Relaxed point defects in Mn3C2 (R-3c)

Each is one defect in a periodic cell, named by the atoms that it adds and removes. Nearby atoms may have rearranged, and its site needn't be the most stable one. Unless it was free, the lattice is the bulk crystal's, which may come from another functional.

One interstitial Cl atom (C32ClMn48, net moment 109.9 μB), relaxed in r2SCAN with the lattice free:
81
Lattice="10.0846 0.031 0.0049 5.0152 -8.7355 0.0041 5.0255 -2.9015 -8.8671" pbc="T T T"
C 10.071 -8.746 -8.774
C 12.591 -4.337 -8.823
C 15.114 -8.735 -8.728
C 7.614 -4.361 -8.737
Mn 15.995 -7.264 -7.853
Mn 11.02 -10.159 -7.792
Mn 16.046 -10.158 -7.781
Mn 8.371 -8.829 -7.811
Mn 13.376 -8.826 -7.813
Mn 10.828 -7.228 -7.819
Mn 8.518 -5.837 -7.824
Mn 13.397 -5.768 -7.768
Mn 5.935 -4.362 -7.837
Mn 8.402 -2.825 -7.783
Mn 10.943 -4.44 -7.691
Mn 13.373 -2.862 -7.721
C 7.608 -7.32 -6.87
C 12.509 -7.342 -6.872
C 5.123 -2.831 -6.89
C 10.104 -2.876 -6.824
C 12.627 -10.181 -6.507
C 17.652 -10.124 -6.491
C 10.024 -5.832 -6.499
C 12.614 -4.415 -6.232
Cl 15.113 -5.911 -5.734
Mn 9.293 -10.182 -5.579
Mn 11.722 -8.73 -5.562
Mn 13.964 -7.696 -5.578
Mn 9.205 -7.329 -5.563
Mn 11.685 -6.077 -5.559
Mn 7.182 -5.835 -5.604
Mn 14.416 -3.904 -5.552
Mn 11.656 -2.783 -5.557
Mn 14.315 -10.281 -5.515
Mn 16.898 -8.642 -5.53
Mn 9.317 -4.256 -5.539
Mn 6.698 -2.84 -5.535
C 12.626 -4.419 -4.769
C 15.175 -8.78 -4.57
C 10.071 -8.734 -4.56
C 7.627 -4.285 -4.565
C 12.574 -7.379 -4.259
C 7.623 -7.252 -4.276
C 10.117 -2.901 -4.24
C 5.078 -2.82 -4.218
Mn 11.022 -4.378 -3.365
Mn 3.293 -2.981 -3.355
Mn 13.551 -8.766 -3.253
Mn 8.489 -8.722 -3.315
Mn 5.909 -7.413 -3.285
Mn 10.883 -7.377 -3.305
Mn 13.37 -5.783 -3.332
Mn 8.406 -5.721 -3.283
Mn 6.014 -4.307 -3.298
Mn 8.416 -2.966 -3.295
Mn 5.864 -1.359 -3.307
Mn 10.915 -1.386 -3.304
C 5.062 -5.834 -2.463
C 10.103 -5.814 -2.382
C 2.562 -1.471 -2.388
C 7.593 -1.453 -2.389
C 12.604 -4.349 -2.095
C 10.083 -8.733 -2.014
C 15.136 -8.747 -2.003
C 7.595 -4.362 -2.022
Mn 14.325 -7.186 -1.15
Mn 6.644 -5.846 -1.16
Mn 4.255 -4.459 -1.182
Mn 6.783 -8.823 -1.132
Mn 11.818 -8.781 -1.107
Mn 9.301 -7.203 -1.114
Mn 11.698 -5.816 -1.145
Mn 9.308 -4.403 -1.083
Mn 6.77 -2.831 -1.137
Mn 11.824 -2.836 -1.108
Mn 4.157 -1.467 -1.116
Mn 9.214 -1.482 -1.088
C 7.575 -7.289 -0.215
C 12.623 -7.272 -0.186
C 5.062 -2.932 -0.215
C 10.115 -2.893 -0.033
